Relaxed point defects in Nb5B6 (Cmmm)

Each is one defect in a periodic cell, named by the atoms that it adds and removes. Nearby atoms may have rearranged, and its site needn't be the most stable one. Unless it was free, the lattice is the bulk crystal's, which may come from another functional.

Si in place of one B atom (B53Nb45Si), relaxed in r2SCAN:
99
Lattice="9.4618 0 0 0 0 -9.9161 -4.7309 11.4011 0" pbc="T T T"
Nb 1.583 2.596 -9.915
B 3.175 6.209 -9.915
B 1.579 0.903 -8.261
B 4.733 0.906 -8.261
B 7.888 0.903 -8.26
B 0.003 1.857 -8.265
B 3.157 1.864 -8.26
B 6.31 1.864 -8.26
Nb 6.3 4.423 -8.25
Nb 4.734 6.971 -8.257
B -1.579 9.549 -8.258
B 1.584 9.549 -8.258
B 4.733 9.543 -8.262
B -3.153 10.504 -8.261
B 0.002 10.512 -8.25
B 3.158 10.504 -8.261
Nb 0.002 4.403 -8.23
Nb 3.166 4.423 -8.25
Nb -1.625 6.995 -8.203
Nb 1.63 6.995 -8.203
Nb 0.002 0.005 -6.61
Nb 3.155 0.003 -6.606
Nb 6.311 0.003 -6.606
Nb 1.58 2.601 -6.607
Nb 4.734 2.598 -6.607
Nb 7.887 2.601 -6.607
B -1.579 5.185 -6.602
B 1.584 5.185 -6.602
B 4.733 5.187 -6.599
B 0.003 6.216 -6.6
B 3.171 6.205 -6.594
B 6.296 6.205 -6.594
Nb -3.154 8.803 -6.608
Nb 0.003 8.806 -6.605
Nb 3.159 8.803 -6.608
B 1.579 0.904 -4.957
B 4.733 0.902 -4.957
B 7.888 0.904 -4.957
B 0.002 1.862 -4.957
B 3.156 1.861 -4.957
B 6.31 1.86 -4.957
Nb 0.003 4.433 -4.957
Nb 3.158 4.423 -4.957
Nb 6.309 4.423 -4.957
Nb -1.577 6.972 -4.957
Nb 1.582 6.972 -4.957
Nb 4.733 6.976 -4.957
B -1.576 9.545 -4.957
B 1.582 9.545 -4.957
B 4.734 9.544 -4.957
B -3.152 10.504 -4.957
B 0.002 10.501 -4.957
B 3.157 10.504 -4.957
Nb 0.003 0.005 -3.304
Nb 3.155 0.003 -3.308
Nb 6.311 0.003 -3.308
Nb 1.58 2.601 -3.308
Nb 4.734 2.598 -3.308
Nb 7.887 2.601 -3.308
B -1.579 5.185 -3.313
B 1.584 5.185 -3.313
B 4.734 5.188 -3.316
B 0.003 6.217 -3.314
B 3.171 6.205 -3.32
B 6.296 6.205 -3.32
Nb -3.154 8.803 -3.307
Nb 0.003 8.806 -3.309
Nb 3.159 8.803 -3.307
B 1.579 0.903 -1.654
B 4.733 0.906 -1.654
B 7.888 0.903 -1.654
B 3.157 1.864 -1.654
B 6.31 1.864 -1.654
Nb 0.002 4.403 -1.684
Nb 3.167 4.423 -1.665
Nb 6.3 4.423 -1.664
Nb -1.625 6.996 -1.712
Nb 1.63 6.995 -1.712
Nb 4.734 6.971 -1.657
B -1.579 9.549 -1.656
B 1.583 9.549 -1.656
B 4.733 9.543 -1.653
B -3.153 10.504 -1.653
B 0.002 10.512 -1.664
B 3.158 10.504 -1.653
B 0.002 1.857 -1.65
Nb 0.002 -0.001 0.001
Nb 3.154 0.009 0.001
Nb 6.313 0.009 0.001
Nb 4.733 2.602 0.001
Nb 7.884 2.597 0.001
B -1.669 5.109 0.001
B 1.675 5.11 0
B 4.734 5.186 0.001
B 6.293 6.209 0.001
Si 0.003 6.293 0.001
Nb -3.154 8.805 0.001
Nb 3.159 8.805 0.001
Nb 0.002 8.86 0.001
